Relaxed point defects in CaHfS3 (Pnma)

Each is one defect in a periodic cell, named by the atoms that it adds and removes. Nearby atoms may have rearranged, and its site needn't be the most stable one. Unless it was free, the lattice is the bulk crystal's, which may come from another functional.

S in place of one Ca atom (Ca15Hf16S49, charge -4), loosely relaxed in r2SCAN+rVV10:
80
Lattice="8.3312 -7.393 0 8.3312 7.393 0 0 0 13.821" pbc="T T T"
Hf 1.984 0.921 0.107
S 5.657 0.923 0.491
S 5.782 -2.839 0.633
S 13.939 0.925 0.571
S 5.783 4.685 0.639
Hf 9.923 -2.74 0.714
Hf 10.012 0.92 0.688
Hf 9.929 4.584 0.716
S 8.558 -4.758 1.306
S 8.559 6.602 1.302
S 8.377 -0.87 1.497
S 8.375 2.716 1.495
Ca 4.785 -0.942 2.593
Ca 4.786 2.785 2.594
Ca 13.192 -0.915 2.695
S 2.723 0.924 2.693
Ca 13.194 2.76 2.697
S 10.991 0.924 2.95
S 10.929 -2.687 2.979
S 10.927 4.53 2.982
Ca 9.167 -4.638 4.026
S 15.093 0.924 4.022
Ca 9.168 6.488 4.022
S 6.778 -2.804 4.054
S 6.738 0.923 4.06
S 6.781 4.654 4.056
Ca 9.013 -0.909 4.22
Ca 9.009 2.755 4.219
S 4.099 -0.941 5.394
S 4.1 2.785 5.393
S 12.433 -0.923 5.474
S 12.431 2.764 5.475
Hf 5.666 -2.775 6.231
S 1.265 0.925 6.2
Hf 14.021 0.92 6.222
Hf 5.667 4.614 6.231
S 9.605 -2.737 6.33
Hf 5.622 0.921 6.252
S 9.606 4.587 6.329
S 9.616 0.925 6.426
S 6.865 -4.614 7.402
S 6.889 -0.915 7.4
S 15.198 -0.936 7.399
S 6.89 2.757 7.403
Hf 10.812 -4.644 7.466
Hf 2.48 -0.896 7.467
Hf 10.857 -0.947 7.593
Hf 10.856 2.802 7.594
S 4.016 0.925 8.316
S 12.391 -2.841 8.36
S 4.061 -2.703 8.361
S 12.434 0.926 8.36
S 9.504 -4.648 9.463
S 1.175 -0.903 9.466
Ca 7.32 -6.473 9.645
Ca 7.499 -2.769 9.632
Ca 7.654 0.92 9.624
Ca 7.497 4.618 9.632
S 9.8 -0.955 9.755
S 9.797 2.799 9.756
S 5.681 -4.571 11.011
S 14.013 -0.977 11.017
S 5.944 -0.913 10.955
S 5.945 2.757 10.953
Ca 11.619 -3.814 11.066
Ca 3.288 -1.743 11.073
Ca 11.758 0.923 11.166
S 3.025 0.919 11.706
S 8.324 -6.469 12.283
S 8.486 -2.807 12.373
S 8.47 0.924 12.413
S 8.485 4.655 12.374
Hf 6.854 -4.646 13.174
Hf 6.89 -0.934 13.176
Hf 15.185 -0.898 13.177
Hf 6.89 2.786 13.177
S 11.262 -0.899 13.41
S 11.261 2.744 13.409
S 11.595 -4.275 13.79
S 3.267 -1.269 13.795

S in place of one Ca atom (Ca15Hf16S49, charge +1, atomic moments summing to 0.7 μB), relaxed in r2SCAN+rVV10:
80
Lattice="8.3312 -7.393 0 8.3312 7.393 0 0 0 13.821" pbc="T T T"
S 13.796 0.924 0.449
S 5.511 -2.752 0.53
S 5.51 4.599 0.528
Hf 1.567 0.919 0.576
S 5.49 0.924 0.566
Hf 9.975 0.921 0.629
Hf 9.903 -2.826 0.657
Hf 9.904 4.668 0.655
S 8.294 -4.628 1.415
S 8.293 6.469 1.415
S 8.362 -0.905 1.525
S 8.363 2.748 1.524
Ca 4.824 -0.929 2.742
Ca 13.227 -0.93 2.695
Ca 4.821 2.776 2.74
Ca 13.227 2.776 2.696
S 2.583 0.923 2.827
S 10.929 -2.76 2.877
S 10.968 0.924 2.873
S 10.93 4.608 2.876
S 6.781 -2.759 4.045
S 6.784 0.924 4.048
S 15.098 0.924 4.007
S 6.78 4.606 4.044
Ca 9.048 -4.618 4.169
Ca 9.049 6.465 4.168
Ca 9.071 -0.91 4.272
Ca 9.069 2.757 4.271
S 4.118 -0.923 5.469
S 12.456 -0.925 5.453
S 4.117 2.766 5.469
S 12.457 2.768 5.453
Hf 5.691 -2.77 6.226
Hf 5.696 0.919 6.231
Hf 14.057 0.919 6.222
Hf 5.689 4.609 6.225
S 9.632 -2.735 6.437
S 1.306 0.925 6.362
S 9.634 4.585 6.435
S 9.637 0.925 6.531
S 6.954 -4.62 7.364
S 6.939 -0.923 7.422
S 15.286 -0.932 7.363
S 6.94 2.767 7.419
Hf 10.841 -4.622 7.576
Hf 2.51 -0.918 7.576
Hf 10.986 -0.944 7.578
Hf 10.986 2.795 7.578
S 4.099 0.925 8.301
S 12.48 -2.826 8.372
S 4.15 -2.717 8.371
S 12.537 0.924 8.362
Ca 7.749 -2.823 9.441
Ca 7.936 0.925 9.358
Ca 7.749 4.669 9.437
Ca 7.492 -6.47 9.618
S 9.764 -4.664 9.732
S 1.432 -0.884 9.731
S 9.913 -0.938 9.797
S 9.914 2.784 9.797
S 5.668 -4.491 10.938
S 14 -1.059 10.937
S 5.681 -0.775 11.009
S 4.544 0.924 11.047
S 5.685 2.622 11.011
Ca 11.562 -2.885 11.084
Ca 3.23 -2.661 11.083
Ca 11.871 0.922 11.14
S 8.279 -6.468 12.344
S 8.284 -2.71 12.339
S 8.286 4.557 12.338
S 8.327 0.923 12.394
Hf 6.739 -4.613 13.139
Hf 15.071 -0.93 13.138
S 11.136 -4.6 13.329
S 2.807 -0.95 13.328
S 11.148 -0.95 13.311
S 11.149 2.793 13.309
Hf 6.877 -0.91 13.412
Hf 6.877 2.758 13.412

S in place of one Ca atom (Ca15Hf16S49, charge -1, atomic moments summing to 0.7 μB), loosely relaxed in r2SCAN+rVV10:
80
Lattice="8.3312 -7.393 0 8.3312 7.393 0 0 0 13.821" pbc="T T T"
S 3.108 -1.151 0.059
S 5.565 0.936 0.488
S 13.872 0.943 0.519
Hf 1.737 1.009 0.488
S 5.602 4.645 0.534
S 5.61 -2.747 0.562
Hf 9.968 0.86 0.649
Hf 9.901 -2.76 0.689
Hf 9.707 4.41 0.74
S 8.397 -4.657 1.422
S 8.418 6.528 1.376
S 8.347 -0.889 1.465
S 8.269 2.637 1.503
Ca 5.019 -0.865 2.741
Ca 13.281 -0.899 2.718
Ca 4.911 2.786 2.702
Ca 13.268 2.785 2.714
S 2.684 0.97 2.803
S 10.996 4.631 2.816
S 11.002 -2.723 2.878
S 11.004 0.94 2.866
S 15.155 0.941 4.038
S 6.815 4.645 4.034
S 6.83 -2.771 4.052
S 6.806 0.943 4.096
Ca 9.146 6.492 4.127
Ca 9.159 -4.605 4.16
Ca 9.102 -0.913 4.206
Ca 9.068 2.782 4.228
S 4.149 -0.929 5.431
S 12.493 2.785 5.446
S 12.487 -0.913 5.452
S 4.145 2.793 5.45
Hf 5.732 -2.759 6.246
Hf 14.066 0.929 6.236
Hf 5.726 4.622 6.235
S 1.321 0.945 6.334
Hf 5.66 0.934 6.295
S 9.67 4.62 6.332
S 9.664 -2.75 6.385
S 9.664 0.93 6.386
S 6.95 -4.607 7.415
S 6.957 -0.909 7.424
S 15.277 -0.921 7.398
S 6.966 2.772 7.407
Hf 2.557 -0.881 7.541
Hf 10.902 2.798 7.534
Hf 10.887 -4.634 7.587
Hf 10.914 -0.923 7.558
S 12.477 -2.778 8.342
S 4.13 -2.744 8.328
S 12.48 0.943 8.335
S 4.104 0.922 8.373
Ca 7.517 -6.459 9.608
Ca 7.582 -2.771 9.612
S 1.304 -0.981 9.588
Ca 7.544 0.923 9.634
Ca 7.497 4.609 9.607
S 9.736 -4.613 9.701
S 9.841 2.777 9.744
S 9.855 -0.923 9.762
S 5.766 2.786 10.945
S 5.648 -4.59 10.99
Ca 11.696 -2.939 11.05
Ca 3.306 -2.661 10.976
S 5.795 -0.968 10.953
S 14.007 -0.933 10.984
Ca 11.727 0.92 11.084
S 2.92 -0.093 12.193
S 8.324 -6.431 12.342
S 8.384 -2.781 12.377
S 8.389 0.953 12.369
S 8.421 4.663 12.369
Hf 6.841 -0.901 13.109
Hf 6.758 2.78 13.11
Hf 6.779 -4.604 13.158
Hf 15.119 -0.894 13.174
S 11.189 -0.926 13.302
S 11.155 2.78 13.338
S 11.275 -4.446 13.405

S in place of one Ca atom (Ca15Hf16S49, charge -3, atomic moments summing to 0.6 μB), loosely relaxed in r2SCAN+rVV10:
80
Lattice="8.3312 -7.393 0 8.3312 7.393 0 0 0 13.821" pbc="T T T"
Hf 1.893 0.924 0.221
S 5.658 0.924 0.476
S 13.946 0.924 0.542
S 5.749 -2.815 0.598
S 5.749 4.665 0.601
Hf 9.926 -2.731 0.723
Hf 10.024 0.922 0.685
Hf 9.935 4.574 0.725
S 8.513 -4.734 1.336
S 8.516 6.578 1.33
S 8.379 -0.87 1.489
S 8.377 2.719 1.487
Ca 4.797 -0.926 2.602
Ca 4.796 2.771 2.601
Ca 13.217 -0.913 2.704
S 2.693 0.924 2.72
Ca 13.22 2.758 2.705
S 11.003 0.925 2.935
S 10.946 -2.695 2.968
S 10.947 4.541 2.97
S 6.778 -2.794 4.042
S 15.103 0.924 4.025
S 6.779 4.643 4.042
Ca 9.149 -4.626 4.061
S 6.748 0.924 4.056
Ca 9.149 6.475 4.056
Ca 9.019 -0.914 4.224
Ca 9.017 2.762 4.223
S 4.108 -0.94 5.397
S 4.108 2.783 5.396
S 12.441 -0.924 5.472
S 12.442 2.766 5.473
Hf 5.68 -2.775 6.231
S 1.276 0.925 6.22
Hf 14.024 0.919 6.224
Hf 5.68 4.615 6.23
S 9.615 -2.743 6.343
Hf 5.637 0.92 6.252
S 9.616 4.593 6.341
S 9.627 0.924 6.425
S 6.883 -4.616 7.399
S 6.904 -0.916 7.398
S 15.215 -0.935 7.399
S 6.905 2.758 7.399
Hf 10.833 -4.648 7.475
Hf 2.502 -0.893 7.476
Hf 10.868 -0.948 7.591
Hf 10.867 2.801 7.59
S 4.037 0.925 8.319
S 12.41 -2.836 8.359
S 4.079 -2.709 8.358
S 12.444 0.925 8.359
S 9.538 -4.641 9.501
S 1.206 -0.913 9.498
Ca 7.332 -6.472 9.624
Ca 7.498 -2.765 9.63
Ca 7.643 0.921 9.619
Ca 7.495 4.61 9.63
S 9.806 -0.955 9.759
S 9.806 2.798 9.759
S 5.684 -4.575 11.009
S 14.015 -0.974 11.01
S 5.894 -0.906 10.961
S 5.898 2.749 10.961
Ca 11.615 -3.637 11.068
Ca 3.279 -1.924 11.071
Ca 11.752 0.921 11.144
S 2.922 0.915 11.631
S 8.364 -6.467 12.275
S 8.484 -2.807 12.372
S 8.479 0.924 12.398
S 8.486 4.657 12.372
Hf 6.846 -4.626 13.171
Hf 6.896 -0.925 13.159
Hf 15.177 -0.916 13.172
Hf 6.898 2.778 13.161
S 11.258 -0.916 13.399
S 11.26 2.761 13.397
S 11.548 -4.343 13.77
S 3.219 -1.199 13.773

S in place of one Hf atom (Ca16Hf15S49, charge -2), loosely relaxed in r2SCAN+rVV10:
80
Lattice="8.3312 -7.393 0 8.3312 7.393 0 0 0 13.821" pbc="T T T"
S 5.497 -2.771 0.515
S 13.906 0.926 0.522
Hf 10.121 4.705 0.54
Hf 9.93 -2.879 0.595
S 5.419 0.933 0.565
Hf 9.868 0.92 0.618
S 5.682 4.749 0.644
S 1.925 0.201 1.265
S 8.328 -0.904 1.428
S 8.401 2.834 1.403
S 8.32 -4.519 1.471
S 8.491 6.471 1.49
Ca 4.928 -0.938 2.745
Ca 13.164 -0.897 2.687
Ca 4.919 2.812 2.704
Ca 13.309 2.788 2.67
S 10.989 0.936 2.834
S 11.002 -2.782 2.852
S 11.06 4.594 2.85
S 2.511 0.855 3.157
Ca 9 -4.575 4.143
S 6.804 -2.731 4.069
Ca 9.143 -0.917 4.109
S 6.813 0.945 4.076
S 15.12 0.912 4.051
Ca 9.157 2.781 4.092
S 6.789 4.608 4.064
Ca 8.962 6.43 4.331
S 4.181 -0.929 5.487
S 12.479 -0.93 5.463
S 4.15 2.744 5.457
S 12.505 2.77 5.45
Hf 5.747 -2.775 6.266
Hf 5.736 0.913 6.274
S 9.663 0.925 6.345
Hf 14.048 0.919 6.257
Hf 5.711 4.607 6.266
S 9.656 -2.769 6.359
S 1.318 0.932 6.388
S 9.667 4.603 6.368
S 6.964 -4.632 7.43
S 15.292 -0.938 7.403
S 6.971 -0.925 7.456
Hf 10.879 -0.924 7.55
S 6.948 2.771 7.456
Hf 10.898 2.757 7.529
Hf 10.879 -4.621 7.559
Hf 2.568 -0.911 7.568
S 4.14 -2.78 8.309
S 12.451 -2.772 8.342
S 12.468 0.916 8.343
S 4.113 0.932 8.378
Ca 7.513 -6.467 9.696
S 9.782 -4.596 9.729
Ca 7.511 -2.77 9.686
S 1.411 -0.943 9.67
S 9.82 -0.903 9.746
Ca 7.508 0.924 9.691
S 9.824 2.738 9.722
Ca 7.551 4.605 9.672
S 5.709 -0.909 10.948
S 5.732 -4.64 10.993
Ca 3.483 -2.915 10.976
S 14.009 -0.94 10.966
S 5.684 2.788 10.976
Ca 11.704 -2.745 11.123
Ca 11.784 0.907 11.138
Ca 3.214 0.951 11.219
S 8.398 -6.47 12.364
S 8.328 -2.709 12.369
S 8.258 0.958 12.402
S 8.313 4.599 12.393
S 2.842 -1.191 12.83
Hf 15.196 -0.839 13.112
Hf 6.933 -4.652 13.246
S 11.268 -4.439 13.226
Hf 6.699 -0.927 13.202
Hf 6.703 2.811 13.211
S 11.16 -0.878 13.296
S 11.183 2.708 13.258

S in place of one Hf atom (Ca16Hf15S49, charge -1, atomic moments summing to 0.7 μB), relaxed in r2SCAN+rVV10:
80
Lattice="8.3312 -7.393 0 8.3312 7.393 0 0 0 13.821" pbc="T T T"
S 5.552 -2.807 0.524
S 5.449 0.937 0.533
S 13.917 0.915 0.52
Hf 10.083 4.555 0.533
Hf 9.947 -2.839 0.593
Hf 9.862 0.874 0.629
S 5.666 4.714 0.609
S 1.501 0.682 1.185
S 8.313 -0.919 1.438
S 8.375 2.79 1.421
S 8.276 -4.474 1.486
S 8.492 6.48 1.47
Ca 5.008 -0.961 2.708
Ca 13.188 -0.91 2.689
Ca 4.955 2.805 2.693
Ca 13.297 2.772 2.686
S 11.003 -2.795 2.85
S 10.994 0.928 2.826
S 11.048 4.614 2.819
S 2.508 0.836 2.975
S 6.816 -2.747 4.076
Ca 9.149 -0.919 4.131
S 6.818 0.936 4.066
S 15.137 0.914 4.051
Ca 9.17 2.777 4.117
S 6.804 4.608 4.053
Ca 9.029 -4.584 4.195
Ca 8.965 6.429 4.328
S 4.149 2.746 5.443
S 4.161 -0.916 5.452
S 12.488 -0.93 5.458
S 12.496 2.769 5.451
Hf 5.728 -2.772 6.266
Hf 5.73 0.916 6.263
Hf 14.055 0.92 6.255
Hf 5.716 4.606 6.257
S 9.664 -2.772 6.376
S 1.333 0.924 6.389
S 9.667 0.925 6.359
S 9.672 4.61 6.386
S 6.969 -4.626 7.418
S 6.965 -0.926 7.44
S 15.306 -0.938 7.398
S 6.955 2.77 7.44
Hf 10.893 -0.924 7.549
Hf 10.904 2.76 7.546
Hf 10.9 -4.625 7.568
Hf 2.585 -0.912 7.574
S 4.145 -2.778 8.331
S 12.467 -2.774 8.342
S 12.479 0.916 8.341
S 4.131 0.929 8.378
Ca 7.539 -6.469 9.687
S 9.799 -4.611 9.741
Ca 7.525 -2.77 9.657
S 1.47 -0.943 9.731
S 9.824 -0.913 9.744
Ca 7.507 0.923 9.666
S 9.83 2.743 9.741
Ca 7.562 4.603 9.652
S 5.707 -4.633 10.972
S 5.672 -0.912 10.953
S 14.027 -0.94 10.96
S 5.671 2.779 10.98
Ca 3.434 -2.832 11.052
Ca 11.698 -2.773 11.117
Ca 11.763 0.893 11.097
Ca 3.234 0.917 11.275
S 8.406 -6.466 12.39
S 8.331 -2.72 12.354
S 8.28 0.933 12.385
S 8.341 4.597 12.378
Hf 15.183 -0.858 13.116
Hf 6.875 -4.643 13.182
S 2.92 -1.151 13.156
Hf 6.708 -0.926 13.173
Hf 6.728 2.798 13.186
S 11.225 -4.473 13.27
S 11.176 -0.894 13.299
S 11.198 2.661 13.252

Ca in place of one S atom (Ca17Hf16S47, charge +2), loosely relaxed in r2SCAN+rVV10:
80
Lattice="8.3312 -7.393 0 8.3312 7.393 0 0 0 13.821" pbc="T T T"
S 5.47 0.926 0.447
S 5.482 -2.751 0.501
S 5.483 4.603 0.503
Hf 9.851 -2.766 0.604
Hf 1.578 0.922 0.602
S 13.877 0.925 0.647
Hf 9.851 4.607 0.605
Hf 9.81 0.92 0.67
S 8.25 -0.941 1.422
S 8.251 2.786 1.422
S 8.332 -4.645 1.463
S 8.332 6.491 1.463
Ca 13.09 -0.965 2.591
Ca 13.091 2.813 2.592
Ca 5.035 -0.93 2.677
Ca 5.032 2.778 2.677
S 11.013 -2.721 2.771
S 2.75 0.925 2.785
S 11.014 4.57 2.77
S 10.924 0.925 2.854
Ca 9.396 -4.491 4.029
S 6.875 -2.849 4.021
S 6.773 0.925 4.028
S 6.875 4.697 4.024
Ca 9.4 6.34 4.029
Ca 9.059 -0.911 4.173
Ca 9.058 2.761 4.175
S 7.715 -6.471 4.848
S 4.167 -1.027 5.423
S 12.608 -0.859 5.413
S 12.608 2.705 5.415
S 4.163 2.873 5.424
Hf 5.866 -2.841 6.199
Hf 5.712 0.924 6.225
Hf 5.866 4.684 6.201
S 9.618 0.924 6.292
Hf 14.081 0.922 6.345
S 9.687 -2.74 6.374
S 9.689 4.594 6.375
Ca 9.031 -6.471 7.414
S 6.923 -0.902 7.428
S 6.929 2.748 7.425
Hf 10.929 -0.793 7.508
Hf 10.926 2.645 7.507
S 7.012 -4.634 7.627
Hf 11.259 -4.146 7.598
Hf 2.929 -1.39 7.593
S 15.339 -0.91 7.634
S 3.793 0.927 8.024
S 4.319 -3.064 8.421
S 12.654 -2.482 8.42
S 12.536 0.925 8.41
S 9.85 -4.64 9.57
Ca 7.531 -2.741 9.643
S 1.522 -0.905 9.57
Ca 7.584 0.923 9.589
Ca 7.537 4.587 9.642
S 9.818 -0.925 9.704
S 9.818 2.771 9.705
Ca 15.189 0.922 9.897
S 5.615 -0.904 10.899
S 5.616 2.75 10.898
Ca 3.339 0.924 10.989
S 5.474 -4.56 11.139
Ca 3.282 -2.77 11.13
Ca 11.614 -2.776 11.128
S 13.804 -0.985 11.141
Ca 11.498 0.923 11.139
S 8.262 -6.468 12.321
S 8.293 -2.785 12.34
S 8.309 0.925 12.334
S 8.293 4.636 12.34
Hf 6.7 -0.909 13.101
Hf 6.701 2.764 13.101
Hf 6.742 -4.609 13.231
S 11.09 -4.62 13.235
S 2.759 -0.928 13.236
Hf 15.073 -0.93 13.23
S 11.108 -0.908 13.345
S 11.108 2.751 13.345

Ca in place of one S atom (Ca17Hf16S47, charge +4), loosely relaxed in r2SCAN+rVV10:
80
Lattice="8.3312 -7.393 0 8.3312 7.393 0 0 0 13.821" pbc="T T T"
S 5.465 0.926 0.432
S 5.478 -2.752 0.483
S 5.478 4.604 0.483
Hf 9.84 -2.77 0.604
Hf 1.569 0.921 0.602
S 13.873 0.925 0.618
Hf 9.84 4.612 0.604
Hf 9.796 0.921 0.663
S 8.237 -0.943 1.414
S 8.237 2.788 1.414
S 8.318 -4.649 1.46
S 8.319 6.493 1.46
Ca 13.054 -0.955 2.539
Ca 13.056 2.802 2.539
Ca 5.023 -0.929 2.65
Ca 5.021 2.777 2.65
S 11.002 -2.722 2.779
S 2.752 0.925 2.786
S 11.004 4.57 2.779
S 10.902 0.925 2.859
Ca 9.396 -4.509 3.986
S 6.898 -2.843 4.024
S 6.792 0.925 4.03
S 6.896 4.692 4.026
Ca 9.4 6.359 3.984
Ca 9.066 -0.922 4.104
Ca 9.065 2.773 4.103
S 7.728 -6.472 4.857
S 4.158 -1.015 5.437
S 12.605 -0.869 5.416
S 12.607 2.716 5.415
S 4.155 2.86 5.438
Hf 5.874 -2.824 6.171
Hf 5.733 0.923 6.211
Hf 5.871 4.667 6.172
S 9.652 0.93 6.331
Hf 14.073 0.923 6.308
S 9.736 -2.786 6.412
S 9.74 4.646 6.413
Ca 9.023 -6.478 7.393
S 6.927 -0.912 7.416
S 6.927 2.758 7.415
Hf 10.883 -0.818 7.538
Hf 10.885 2.676 7.538
S 6.987 -4.636 7.605
S 15.311 -0.912 7.615
Hf 11.297 -4.177 7.651
Hf 2.981 -1.365 7.655
S 3.865 0.928 8.08
S 4.337 -3.071 8.439
S 12.662 -2.477 8.435
S 12.506 0.927 8.39
S 9.825 -4.656 9.543
S 1.501 -0.893 9.547
Ca 7.532 0.923 9.627
Ca 7.498 -2.758 9.68
S 9.806 -0.929 9.708
S 9.806 2.773 9.708
Ca 7.503 4.605 9.68
Ca 15.23 0.924 9.913
S 5.604 -0.906 10.893
S 5.606 2.753 10.893
Ca 3.343 0.924 11.038
S 5.486 -4.567 11.122
S 13.817 -0.979 11.122
Ca 3.309 -2.776 11.182
Ca 11.646 -2.769 11.184
Ca 11.522 0.924 11.169
S 8.277 -6.468 12.321
S 8.3 -2.783 12.338
S 8.312 0.925 12.328
S 8.301 4.634 12.339
Hf 6.701 -0.91 13.097
Hf 6.702 2.763 13.097
Hf 6.749 -4.61 13.222
S 11.092 -4.62 13.249
Hf 15.08 -0.929 13.222
S 2.762 -0.929 13.25
S 11.115 -0.906 13.369
S 11.115 2.75 13.369

Ca in place of one S atom (Ca17Hf16S47, charge +3, atomic moments summing to 0.5 μB), loosely relaxed in r2SCAN+rVV10:
80
Lattice="8.3312 -7.393 0 8.3312 7.393 0 0 0 13.821" pbc="T T T"
S 5.466 0.926 0.441
S 5.481 -2.75 0.493
S 5.482 4.602 0.494
Hf 9.843 -2.771 0.606
Hf 1.573 0.921 0.602
S 13.873 0.926 0.631
Hf 9.843 4.613 0.606
Hf 9.801 0.92 0.665
S 8.244 -0.943 1.42
S 8.245 2.787 1.42
S 8.325 -4.65 1.463
S 8.325 6.494 1.463
Ca 13.065 -0.957 2.559
Ca 13.067 2.805 2.559
Ca 5.026 -0.93 2.666
Ca 5.023 2.778 2.667
S 11.007 -2.721 2.774
S 2.747 0.925 2.787
S 11.008 4.57 2.773
S 10.91 0.925 2.855
Ca 9.391 -4.496 4.011
S 6.885 -2.845 4.019
S 6.781 0.925 4.024
S 6.884 4.694 4.021
Ca 9.395 6.345 4.01
Ca 9.062 -0.916 4.146
Ca 9.061 2.767 4.146
S 7.719 -6.472 4.851
S 4.169 -1.023 5.43
S 12.611 -0.866 5.413
S 12.613 2.712 5.414
S 4.165 2.868 5.431
Hf 5.876 -2.829 6.185
Hf 5.727 0.924 6.217
Hf 5.874 4.672 6.187
S 9.634 0.926 6.306
Hf 14.077 0.921 6.326
S 9.707 -2.763 6.388
S 9.71 4.621 6.39
Ca 9.028 -6.474 7.405
S 6.93 -0.906 7.422
S 6.933 2.753 7.42
Hf 10.911 -0.806 7.522
Hf 10.911 2.661 7.521
S 6.999 -4.636 7.617
Hf 11.275 -4.159 7.62
Hf 2.952 -1.38 7.619
S 15.325 -0.91 7.626
S 3.833 0.927 8.052
S 4.329 -3.063 8.428
S 12.659 -2.483 8.425
S 12.523 0.925 8.403
S 9.839 -4.649 9.558
S 1.513 -0.898 9.56
Ca 7.562 0.923 9.612
Ca 7.516 -2.751 9.663
S 9.812 -0.929 9.708
S 9.813 2.774 9.708
Ca 7.522 4.598 9.662
Ca 15.205 0.923 9.905
S 5.613 -0.905 10.897
S 5.615 2.751 10.896
Ca 3.346 0.924 11.011
S 5.477 -4.564 11.135
Ca 3.29 -2.772 11.148
Ca 11.624 -2.775 11.147
S 13.808 -0.982 11.135
Ca 11.508 0.923 11.155
S 8.268 -6.467 12.319
S 8.296 -2.785 12.34
S 8.311 0.925 12.332
S 8.296 4.636 12.34
Hf 6.702 -0.908 13.099
Hf 6.703 2.762 13.1
Hf 6.746 -4.611 13.228
S 11.091 -4.62 13.241
S 2.76 -0.929 13.241
Hf 15.077 -0.928 13.228
S 11.112 -0.911 13.362
S 11.111 2.754 13.362

Hf in place of one S atom (Ca16Hf17S47, charge +2), relaxed in r2SCAN+rVV10:
80
Lattice="8.3312 -7.393 0 8.3312 7.393 0 0 0 13.821" pbc="T T T"
S 5.494 0.926 0.431
S 5.498 -2.741 0.499
S 5.5 4.592 0.501
Hf 9.865 -2.78 0.613
Hf 1.585 0.921 0.597
Hf 9.865 4.622 0.615
Hf 9.829 0.92 0.681
S 13.888 0.926 0.679
S 8.271 -0.953 1.435
S 8.272 2.797 1.435
S 8.353 -4.655 1.484
S 8.354 6.5 1.486
Ca 13.07 -0.985 2.594
Ca 13.073 2.834 2.596
Ca 5.13 -0.929 2.675
S 2.817 0.925 2.725
Ca 5.13 2.776 2.674
S 11.025 -2.758 2.77
S 11.026 4.607 2.77
S 10.926 0.924 2.866
S 6.878 0.924 4.022
Ca 9.501 -4.576 4.095
S 6.869 -2.895 4.054
Ca 1.173 -0.965 4.101
S 6.873 4.743 4.05
Ca 9.068 -0.948 4.208
Ca 9.071 2.794 4.207
S 7.738 -6.466 5.022
S 4.212 -0.921 5.36
S 12.546 -0.896 5.413
S 12.542 2.74 5.413
S 4.219 2.77 5.36
Hf 5.793 -2.798 6.214
Hf 5.826 0.922 6.245
Hf 5.805 4.645 6.208
S 9.729 -2.843 6.348
S 9.724 4.684 6.348
S 9.696 0.924 6.37
Hf 13.958 0.923 6.396
Hf 8.636 -6.463 7.439
S 7.057 -0.952 7.358
S 7.059 2.795 7.356
Hf 11.218 -4.547 7.476
Hf 2.873 -0.993 7.471
Hf 10.91 -0.94 7.503
Hf 10.912 2.794 7.504
S 6.919 -4.635 7.647
S 15.256 -0.915 7.646
S 4.308 0.921 8.318
S 4.232 -2.827 8.38
S 12.569 -2.712 8.38
S 12.461 0.923 8.437
S 9.662 -4.828 9.382
S 1.322 -0.705 9.384
Ca 7.509 0.924 9.561
Ca 7.475 4.593 9.649
Ca 7.474 -2.748 9.65
S 9.8 -0.98 9.702
S 9.803 2.828 9.704
Ca 15.092 0.921 9.975
S 5.635 -0.924 10.939
S 5.635 2.772 10.939
Ca 3.386 0.924 11.017
Ca 3.285 -2.762 11.097
Ca 11.612 -2.784 11.094
Ca 11.411 0.923 11.142
S 5.442 -4.531 11.168
S 13.772 -1.017 11.172
S 8.243 -6.467 12.33
S 8.307 -2.806 12.339
S 8.342 0.926 12.325
S 8.307 4.658 12.338
Hf 6.744 -0.912 13.117
Hf 6.745 2.767 13.117
S 11.083 -4.625 13.193
S 2.752 -0.924 13.194
Hf 6.747 -4.611 13.25
Hf 15.079 -0.928 13.252
S 11.121 -0.915 13.363
S 11.121 2.759 13.364

Hf in place of one S atom (Ca16Hf17S47, charge +4), relaxed in r2SCAN+rVV10:
80
Lattice="8.3312 -7.393 0 8.3312 7.393 0 0 0 13.821" pbc="T T T"
S 5.392 -2.763 0.365
S 5.413 0.925 0.37
S 5.39 4.612 0.363
Hf 1.423 0.921 0.45
S 13.78 0.925 0.521
Hf 9.745 -2.81 0.67
Hf 9.67 0.923 0.716
Hf 9.744 4.654 0.673
S 8.215 -4.707 1.475
S 8.129 -0.967 1.459
S 8.13 2.812 1.46
S 8.215 6.551 1.476
Ca 12.747 -0.988 2.379
Ca 12.751 2.835 2.387
Ca 5.185 -1.007 2.557
Ca 5.177 2.855 2.557
S 2.739 0.925 2.707
S 10.832 -2.848 2.882
S 10.76 0.924 2.924
S 10.832 4.697 2.883
S 6.72 -2.923 4.014
S 6.731 0.926 4.032
S 6.719 4.766 4.016
Ca 8.96 -4.433 4.137
Ca 8.956 6.278 4.144
Ca 8.95 -0.918 4.216
Ca 8.952 2.765 4.217
Hf 3.278 0.921 4.993
S 4.288 -1.131 5.44
S 12.494 -0.827 5.443
S 12.502 2.668 5.441
S 4.283 2.975 5.44
S 1.221 0.923 6.21
Hf 5.784 -2.933 6.292
Hf 5.781 4.771 6.294
S 9.644 -2.767 6.369
Hf 5.963 0.923 6.37
S 9.553 0.924 6.441
S 9.652 4.61 6.373
Hf 13.765 0.917 6.647
S 7.052 -4.718 7.426
S 7.034 -1.022 7.449
S 15.387 -0.835 7.421
S 7.033 2.866 7.451
Hf 10.82 -0.91 7.557
Hf 10.826 2.756 7.559
Hf 10.894 -4.449 7.662
Hf 2.569 -1.095 7.66
S 4.054 0.925 8.12
S 4.157 -2.821 8.349
S 12.483 -2.728 8.35
S 12.387 0.919 8.538
Ca 7.562 -2.777 9.624
Ca 7.676 0.923 9.564
Ca 7.57 4.619 9.623
Ca 7.51 -6.471 9.665
S 9.84 -4.64 9.788
S 1.512 -0.909 9.786
S 9.877 -0.944 9.809
S 9.88 2.789 9.809
S 5.655 -0.914 10.864
S 5.656 2.759 10.864
S 5.619 -4.641 10.952
S 13.951 -0.909 10.952
Ca 3.474 0.923 11.083
Ca 3.433 -2.789 11.181
Ca 11.764 -2.758 11.177
Ca 11.659 0.922 11.312
S 8.256 -6.469 12.319
S 8.321 0.925 12.339
S 8.281 -2.788 12.364
S 8.282 4.638 12.364
Hf 6.68 -4.607 13.137
Hf 6.702 -0.908 13.056
Hf 15.012 -0.935 13.138
Hf 6.702 2.76 13.057
S 11.048 -4.609 13.307
S 2.718 -0.94 13.31
S 11.066 -0.919 13.51
S 11.065 2.764 13.51
